Relaxed structures: amorphous Zr50B35W15

A learned potential made each cell by melting and quenching, and DFT then relaxed it at 0 K.

A cell of the glass, with its volume free (B34W15Zr49), relaxed in r2SCAN:
98
Lattice="11.6226 0 0 0 11.6226 0 0 0 11.6226" pbc="T T T"
Zr 9.341 1.182 0.018
W 11.042 10.466 0.01
Zr 4.021 0 0.103
W 1.156 0.934 0.117
Zr 4.383 3.214 0.187
W 6.872 8.366 0.162
Zr 9.885 5.93 0.575
Zr 4.511 6.194 0.593
W 0.525 8.179 0.602
Zr 10.959 3.314 0.685
B 2.842 8.139 0.712
B 5.751 1.528 0.98
Zr 1.468 5.465 1.002
W 9.141 8.359 1.474
Zr 6.877 11.118 1.503
Zr 7.519 2.84 1.896
W 4.794 8.754 1.881
Zr 7.129 6.051 1.995
Zr 2.051 10.245 2.019
B 11.174 9.714 2.072
W 11.233 0.357 2.213
Zr 1.934 2.603 2.273
B 9.079 1.073 2.465
B 7.01 8.687 2.555
B 4.549 10.678 2.643
B 9.172 4.544 2.705
B 10.847 5.116 2.759
B 9.358 6.245 2.985
Zr 2.679 7.368 3.105
Zr 11.241 7.661 3.225
Zr 4.719 1.26 3.293
Zr 4.383 4.391 3.287
Zr 9.135 10.35 3.297
B 0.033 10.222 3.656
Zr 10.477 2.687 3.772
W 5.215 7.055 4.012
W 6.226 10.146 4.331
Zr 1.483 0.415 4.416
Zr 7.534 1.225 4.581
Zr 7.261 4.44 4.577
Zr 1.528 5.307 4.604
Zr 7.968 7.64 4.562
Zr 3.623 9.899 5.007
Zr 10.341 5.503 5.212
B 5.291 2.814 5.297
B 8.256 10.124 5.437
B 3.279 7.392 5.505
B 0.223 3.444 5.628
Zr 0.969 8.757 5.633
Zr 2.565 2.659 5.719
Zr 10.49 11.298 5.786
B 6.396 6.317 6.046
B 0.276 1.797 6.148
W 5 0.663 6.211
B 7.101 9.219 6.322
Zr 4.249 5.087 6.36
W 5.115 8.018 6.614
B 5.592 10.165 6.587
Zr 9.726 2.627 6.773
B 4.56 2.697 6.787
Zr 9.521 8.427 6.794
B 7.236 7.509 7.049
Zr 8.277 5.375 7.256
Zr 7.588 11.467 7.279
B 0.124 7.148 7.378
Zr 1.516 11.459 7.468
Zr 6.69 2.893 7.636
Zr 0.763 4.762 7.569
B 10.389 6.28 7.899
Zr 2.599 7.587 8.018
B 9.011 9.796 8.608
Zr 4.264 10.791 8.603
W 3.841 2.083 8.709
Zr 6.71 9.177 8.735
Zr 5.769 5.96 8.844
Zr 10.052 0.436 8.943
Zr 11.325 9.285 8.964
Zr 0.771 2.323 9.176
B 8.571 2.37 9.205
W 9.99 4.097 9.305
B 5.368 3.374 9.613
Zr 8.652 7.163 9.622
B 2.385 0.44 9.804
Zr 2.915 4.84 9.766
B 0.678 11.479 9.806
Zr 0.217 6.593 9.886
Zr 6.596 1.064 10.264
B 0.574 4.335 10.433
Zr 4.433 8.38 10.398
W 2.009 9.743 10.528
B 2.697 2.05 10.613
Zr 7.472 4.052 10.647
W 8.549 10.199 10.637
B 6.073 10.331 10.812
B 2.341 7.209 10.936
B 10.227 8.313 11.034
B 6.774 6.335 11.101
B 1.595 3.222 11.367

A cell of the glass, with its volume free (B36W15Zr51), relaxed in r2SCAN:
102
Lattice="11.7598 0 0 0 11.7598 0 0 0 11.7598" pbc="T T T"
B 10.836 5.524 0.051
Zr 1.089 0.899 0.167
W 8.344 5.455 0.382
Zr 11.212 9.861 0.519
B 5.582 9.867 0.713
B 8.34 3.347 0.895
B 8.738 1.699 0.966
Zr 4.617 2.625 1.103
B 6.772 3.951 1.102
Zr 3.848 8.019 1.231
Zr 10.597 3.358 1.513
B 0.141 5.638 1.457
Zr 7.167 8.038 1.524
B 1.914 9.69 1.494
Zr 3.722 11.367 1.647
Zr 2.618 5.223 1.708
Zr 6.942 11.59 1.696
B 8.961 9.824 1.788
Zr 10.024 7.174 1.867
Zr 9.962 0.242 2.41
B 5.397 9.59 2.476
Zr 1.741 2.332 2.612
W 7.583 2.382 2.777
Zr 5.658 5.293 2.75
Zr 0.981 7.661 2.766
W 1.206 11.257 3.246
B 3.792 3.808 3.311
Zr 8.515 4.841 3.427
B 11.7 1.111 3.779
B 7.527 7.108 3.782
Zr 10.968 9.56 3.766
Zr 4.852 1.673 3.862
Zr 3.16 9.334 3.91
Zr 0.155 4.88 3.986
W 5.615 8.106 4.095
B 7.049 0.577 4.174
Zr 8.072 9.714 4.267
B 8.636 1.091 4.397
W 10.287 2.573 4.357
B 6.408 3.728 4.372
B 2.497 3.82 4.407
Zr 3.439 6.147 4.525
B 3.042 11.717 4.768
Zr 9.754 7.114 4.974
B 9.854 4.631 5.44
Zr 5.451 10.79 5.361
Zr 1.477 1.733 5.579
B 7.8 0.208 5.725
W 4.532 3.631 5.695
Zr 10.337 0.049 5.808
Zr 6.576 5.967 5.797
Zr 7.846 2.919 5.94
Zr 0.871 7.292 5.855
B 3.835 0.991 6.004
Zr 1.22 10.125 6.028
B 11.174 5.456 6.318
B 6.537 8.706 6.423
Zr 1.748 4.62 6.684
Zr 4.198 8.1 6.74
B 8.18 8.108 6.732
W 10.914 3.334 6.867
W 7.949 10.379 7.244
Zr 9.108 5.647 7.636
Zr 5.914 1.097 7.665
Zr 10.325 8.898 7.661
W 2.977 2.32 7.781
Zr 3.347 11.129 7.846
B 4.966 3.187 7.908
W 4.207 5.236 7.983
Zr 8.997 1.588 8.212
W 6.755 4.164 8.476
Zr 6.695 7.285 8.551
Zr 1.708 8.125 8.582
W 5.786 10.053 8.594
B 9.351 10.918 8.911
Zr 0.256 11.307 8.856
Zr 0.135 5.594 8.978
B 2.301 4.158 9.089
B 4.139 7.172 9.135
B 3.874 8.92 9.075
Zr 0.481 2.452 9.183
B 7.593 11.605 9.224
B 2.363 0.714 9.774
B 7.895 5.705 9.936
B 11.756 9.093 10.01
B 10.252 9.888 9.978
Zr 4.021 2.679 10.074
Zr 9.619 3.895 10.214
Zr 9.826 7.328 10.395
W 3.051 5.745 10.464
B 3.275 7.952 10.47
W 5.402 8.478 10.736
Zr 2.514 10.135 10.811
W 5.44 11.533 10.845
Zr 9.837 0.546 10.919
Zr 7.134 2.082 10.872
B 7.337 7.156 10.904
Zr 7.974 9.775 10.882
Zr 5.7 5.35 11.113
B 3.429 0.576 11.173
Zr 1.135 4.026 11.451
Zr 0.999 7.32 11.59

A cell of the glass, with its volume free (B34W15Zr49), relaxed in r2SCAN:
98
Lattice="11.6204 0 0 0 11.6204 0 0 0 11.6204" pbc="T T T"
W 5.746 4.753 0.385
B 2.983 1.487 0.524
Zr 10.439 6.806 0.486
Zr 6.115 7.854 0.711
Zr 1.563 8.676 0.679
Zr 2.677 3.926 0.778
Zr 7.756 2.093 1.093
Zr 8.145 5.472 1.239
B 8.599 8.111 1.221
B 5.977 0.608 1.589
Zr 4.125 10.653 1.591
Zr 10.707 9.546 1.737
Zr 7.553 10.332 1.742
Zr 1.13 0.663 1.768
Zr 3.479 6.949 2.006
B 4.449 4.634 2.1
Zr 10.359 3.292 2.167
Zr 4.075 1.887 2.66
Zr 0.594 5.702 2.717
B 1.185 3.089 2.825
Zr 9.663 0.363 2.988
Zr 6.449 3.697 3.16
Zr 8.622 7.849 3.481
W 2.284 9.151 3.457
B 2.653 11.482 3.517
B 0.041 1.889 3.569
B 8.455 2.537 3.585
Zr 5.917 6.232 3.577
Zr 5.198 9.105 3.822
Zr 3.003 4.543 3.926
B 7.439 9.907 4.068
Zr 6.798 0.721 4.217
B 2.15 6.912 4.342
B 3.828 7.094 4.44
Zr 9.235 5.088 4.531
Zr 11.486 7.809 4.625
Zr 0.523 10.959 4.645
W 1.951 1.769 4.672
W 0.2 3.883 4.765
B 7.646 2.966 5.087
Zr 9.947 2.022 5.384
B 6.534 10.299 5.451
Zr 9.25 10.119 5.573
Zr 4.023 11.455 5.579
B 5.086 7.395 5.662
Zr 4.715 2.837 5.779
W 7.183 8.175 5.82
B 9.395 7.618 6.007
B 2.242 3.615 6.14
Zr 2.874 8.541 6.211
B 5.279 9.421 6.317
W 3.943 5.588 6.362
Zr 6.73 5.312 6.564
B 2.552 1.917 6.722
Zr 1.173 5.764 6.707
W 7.491 2.019 7.069
B 5.414 1.08 7.31
Zr 11.395 8.374 7.431
W 7.022 11.045 7.511
Zr 1.538 11.112 7.513
Zr 0.288 2.586 7.567
Zr 9.835 5.432 7.601
Zr 9.989 0.042 8.035
W 5.249 7.832 7.997
B 9.389 2.59 8.226
B 3.161 6.609 8.216
Zr 8.354 8.471 8.222
W 4.522 10.512 8.265
B 4.804 5.688 8.371
W 3.505 1.333 8.525
B 8.003 3.72 8.607
Zr 5.604 3.407 8.687
Zr 2.753 4.044 8.827
B 0.314 4.538 8.803
B 5.821 0.846 8.978
W 2.583 8.596 9.144
B 10.363 1.871 9.533
B 8.431 10.738 9.566
W 7.926 1.506 9.677
Zr 7.308 5.957 9.723
B 9.825 7.063 9.679
W 0.638 0.625 9.825
B 6.358 8.201 9.896
Zr 0.936 6.401 10.023
B 4.715 8.89 9.995
Zr 11.198 9.347 10.001
Zr 9.697 4.119 10.318
B 2.648 1.94 10.536
Zr 4.116 6.467 10.499
B 7.23 3.499 10.571
Zr 6.315 10.69 10.639
Zr 2.884 11.013 10.687
Zr 0.475 3.131 10.879
W 8.473 8.66 10.866
Zr 5.123 1.925 11.209
Zr 9.839 0.255 11.363
B 3.775 8.764 11.434
B 0.471 10.801 11.592

A cell of the glass, with its volume free (B36W15Zr51), relaxed in r2SCAN:
102
Lattice="11.7606 0 0 0 11.7606 0 0 0 11.7606" pbc="T T T"
Zr 0.336 9.172 0.014
Zr 3.535 10.257 0.494
B 1.18 6.329 0.553
W 7.513 0.651 0.694
B 4.19 3.375 0.666
B 11.316 6.859 0.713
Zr 10.681 0.273 0.918
B 4.467 7.754 1.097
B 7.602 8.042 1.089
B 5.349 0.364 1.373
W 6.048 2.946 1.722
W 0.611 2.371 1.811
Zr 9.558 2.944 1.862
Zr 9.213 6.34 1.906
Zr 9.105 9.738 1.917
Zr 3.245 1.718 2.026
Zr 3.27 5.081 1.975
Zr 6.136 6.146 1.986
Zr 5.935 9.613 2.033
Zr 2.469 7.996 2.336
B 8.802 0.618 2.518
Zr 0.112 5.055 2.591
Zr 1.123 10.97 2.701
B 7.713 4.42 2.75
B 4.649 7.648 2.852
B 7.62 7.902 2.918
W 6.75 0.336 3.303
Zr 11.592 7.776 3.31
B 9.279 4.649 3.599
B 6.182 4.313 3.679
B 9.219 7.873 3.839
B 0.253 2.964 3.87
B 6.005 7.752 3.906
B 8.676 11.321 3.879
Zr 3.991 11.444 3.889
B 1.955 6.163 3.971
Zr 10.578 1.094 4.109
B 9.992 6.154 4.184
W 4.722 2.669 4.257
W 10.47 10.04 4.316
W 2.049 4.076 4.449
Zr 7.797 2.656 4.515
W 4.123 8.901 4.644
Zr 4.377 5.958 4.735
B 2.348 7.596 4.789
Zr 7.648 6.008 4.853
Zr 7.602 9.328 4.864
B 5.778 0.9 5.177
Zr 1.789 1.5 5.241
B 6.064 4.12 5.501
Zr 1.13 9.599 5.488
Zr 10.75 4.068 5.603
B 5.832 7.787 5.767
B 4.142 1.156 5.96
Zr 10.064 7.668 6.216
Zr 8.336 11.703 6.247
Zr 1.135 6.263 6.408
W 3.769 3.704 6.458
B 10.483 10.039 6.465
Zr 5.618 10.618 6.584
B 1.504 3.716 6.705
B 7.608 4.031 6.651
Zr 6.048 2.131 7.147
Zr 11.637 0.236 7.246
Zr 2.921 10.963 7.192
Zr 3.865 7.989 7.357
Zr 9.17 2.216 7.48
Zr 5.851 5.529 7.498
W 0.066 8.923 8.077
Zr 7.2 8.173 8.222
Zr 2.847 1.915 8.321
Zr 9.07 5.36 8.379
Zr 2.824 5.184 8.603
B 1.815 7.598 8.603
B 9.87 7.687 8.578
B 4.756 3.553 8.675
Zr 0.126 3.234 8.775
Zr 9.383 10.161 8.789
W 7.055 3.512 9.301
B 5.211 7.028 9.332
Zr 7.076 0.337 9.456
B 6.94 6.137 9.635
W 1.957 9.77 9.624
Zr 4.805 9.977 9.679
Zr 0.119 6.554 9.778
W 11.321 11.663 9.944
Zr 9.366 2.119 10.443
Zr 4.814 1.689 10.848
Zr 5.067 4.868 10.774
Zr 3.093 7.308 10.87
Zr 9.216 7.635 10.882
B 9.024 11.502 10.917
Zr 1.751 0.618 11.201
W 6.126 7.573 11.238
W 7.486 9.814 11.247
B 9.904 10.081 11.243
B 7.064 2.45 11.274
Zr 2.042 3.811 11.309
B 11.638 2.249 11.355
Zr 10.809 4.662 11.438
Zr 7.781 4.763 11.642
B 5.794 11.248 11.643

A cell of the glass, with its volume free (B34W15Zr49), relaxed in r2SCAN:
98
Lattice="11.6282 0 0 0 11.6282 0 0 0 11.6282" pbc="T T T"
B 4.353 8.308 0.003
B 9.425 8.904 0.008
Zr 4.067 1.636 0.099
B 5.126 5.302 0.098
Zr 0.191 7.218 0.185
B 2.279 10.957 0.375
B 5.42 3.663 0.601
B 1.165 9.58 0.661
B 0.289 11.103 0.686
W 1.348 1.44 0.87
Zr 1.236 4.413 0.944
Zr 8.499 10.929 0.903
B 11.002 2.518 1.047
Zr 10.056 4.844 1.046
B 4.744 6.856 0.972
B 6.213 0.477 1.063
Zr 8.567 2.372 1.597
Zr 8.574 7.419 1.645
W 6.033 8.667 1.641
Zr 2.657 8.005 1.838
Zr 3.681 4.855 2.219
Zr 6.536 5.372 2.208
Zr 10.952 9.193 2.207
Zr 4.366 10.919 2.229
W 5.838 2.144 2.311
W 1.607 10.946 2.597
Zr 10.789 0.567 2.681
B 4.904 7.158 2.76
W 0.367 6.103 3.186
Zr 3.051 1.799 3.365
Zr 11.613 3.137 3.377
Zr 7.086 11.142 3.454
W 8.946 4.833 3.994
B 2.346 6.639 3.991
Zr 7.002 7.91 4.367
B 2.917 11.061 4.518
Zr 4.078 8.895 4.573
Zr 1.08 9.002 4.55
B 6.76 5.472 4.653
W 4.508 6.18 4.725
Zr 8.308 2.058 4.788
Zr 5.405 3.501 4.806
Zr 9.679 10.617 4.852
Zr 2.288 4.338 4.994
B 11.06 4.897 5.031
Zr 10.096 7.254 5.028
B 10.659 1.691 5.154
B 10.275 3.373 5.292
Zr 5.032 0.376 5.467
Zr 1.047 0.557 5.561
B 8.083 6.069 5.603
B 7.527 4.257 5.681
B 5.423 7.642 6.164
Zr 0.958 6.564 6.327
W 7.613 11.206 6.576
B 4.265 4.725 6.72
W 6.329 5.691 6.905
Zr 0.398 3.138 7.107
Zr 3.431 2.385 7.153
Zr 9.358 4.865 7.15
Zr 2.572 10.079 7.191
W 6.909 2.605 7.284
Zr 8.134 7.864 7.258
Zr 10.649 9.396 7.374
Zr 10.001 1.005 7.523
Zr 5.739 9.406 7.696
B 0.504 11.234 7.696
B 10.53 7.008 7.772
Zr 3.763 7.201 7.844
W 2.357 4.968 8.005
B 7.66 0.933 8.393
Zr 5.134 0.598 8.564
B 7.368 4.244 8.552
B 0.779 9.919 8.849
B 7.525 5.872 8.851
W 0.786 7.676 8.953
B 3.952 10.107 9.145
B 11.048 11.153 9.084
Zr 5.043 4.279 9.321
B 11.524 2.319 9.47
Zr 8.459 10.476 9.523
Zr 9.197 2.944 9.61
Zr 11.481 5.036 9.622
Zr 1.765 0.308 9.65
Zr 2.19 3.162 9.943
Zr 9.397 7.203 9.927
B 4.42 8.565 9.883
W 2.369 9.198 10.431
Zr 6.238 7.221 10.472
Zr 6.987 1.629 10.683
Zr 3.052 6.319 10.721
W 11.162 9.731 10.698
W 10.63 0.821 11.046
Zr 5.616 10.366 10.984
B 11.506 2.965 11.093
Zr 7.534 4.691 11.079
B 3.851 4.114 11.493
B 7.7 8.892 11.524

A cell of the glass, with its volume free (B36W15Zr51), relaxed in r2SCAN:
102
Lattice="11.7541 0 0 0 11.7541 0 0 0 11.7541" pbc="T T T"
Zr 5.781 5.896 0.114
Zr 1.708 9.132 0.108
Zr 4.033 11.126 0.06
B 10.515 5.715 0.231
B 11.155 0.989 0.31
Zr 5.471 8.658 0.632
B 3.495 7.347 0.765
Zr 8.826 1.572 0.906
Zr 2.318 1.799 0.947
Zr 8.332 7.192 0.898
B 9.386 10.026 1.25
Zr 3.679 4.679 1.36
Zr 11.011 7.909 1.481
Zr 0.72 4.803 1.631
B 2.211 11.022 1.78
W 11.721 10.991 1.752
Zr 5.911 0.541 2.123
Zr 6.698 3.658 2.053
B 8.5 11.327 2.127
B 4.267 2.378 2.209
B 4.376 7.088 2.268
Zr 9.668 4.772 2.471
W 2.046 7.012 2.467
Zr 11.474 2.119 2.66
Zr 7.125 9.433 2.722
B 10.031 0.242 2.759
W 3.43 9.374 2.823
Zr 6.715 6.427 3.327
B 11.483 6.327 3.38
B 1.588 10.613 3.404
W 2.919 0.681 3.573
W 2.308 3.421 3.619
W 9.644 10 3.643
B 11.745 4.249 3.865
W 9.413 7.351 3.879
W 0.533 8.664 3.868
Zr 8.491 1.281 4.125
Zr 4.172 5.523 4.317
Zr 5.355 2.492 4.357
B 10.298 3.477 4.55
B 2.63 7.86 4.638
W 4.922 8.2 4.676
B 7.803 10.812 4.727
Zr 5.318 10.954 4.722
W 1.514 5.801 4.781
Zr 11.559 11.59 4.752
Zr 7.984 4.328 5.172
B 3.051 2.249 5.419
W 7.498 8.779 5.406
Zr 0.614 2.675 5.646
B 3.778 0.735 5.69
Zr 10.796 5.573 5.718
Zr 2.506 10.136 5.731
B 8.411 6.708 5.83
B 1.292 7.913 5.819
B 9.228 10.788 5.767
B 7.394 2.291 6.157
Zr 10.467 8.614 6.292
W 3.259 7.228 6.756
Zr 7.259 0.056 6.907
Zr 9.734 2.336 6.861
Zr 5.094 2.451 6.936
Zr 2.827 4.408 6.897
Zr 6.038 6.221 6.851
B 4.501 11.629 7.037
B 7.989 7.748 7.269
Zr 5.453 9.301 7.473
Zr 2.442 1.233 7.754
Zr 11.597 11.241 7.818
W 8.784 5.549 7.931
B 10.687 6.684 7.977
B 9.294 7.658 8.318
Zr 1.049 7.77 8.316
Zr 7.184 2.833 8.645
Zr 11.674 4.603 8.592
Zr 9.112 10.033 8.74
B 9.54 3.576 8.925
B 2.407 5.841 8.87
Zr 2.901 10.301 8.994
B 6.958 5.382 9.117
B 6.818 10.431 9.105
W 5.289 0.338 9.17
B 4.303 2.398 9.189
B 7.536 0.265 9.284
Zr 4.711 4.887 9.275
Zr 7.226 7.761 9.733
B 0.351 9.733 9.742
Zr 9.676 1.282 9.82
Zr 3.912 7.735 9.905
B 5.397 9.88 9.981
B 3.395 1.237 10.202
Zr 2.349 3.493 10.167
Zr 10.492 7.505 10.264
Zr 1.112 0.337 10.499
B 7.285 1.343 10.598
Zr 8.433 4.52 10.865
Zr 1.463 6.217 11.147
W 10.64 10.555 11.154
Zr 11.148 3.342 11.39
B 9.122 9.064 11.448
Zr 7.411 10.833 11.435
Zr 5.26 2.405 11.457
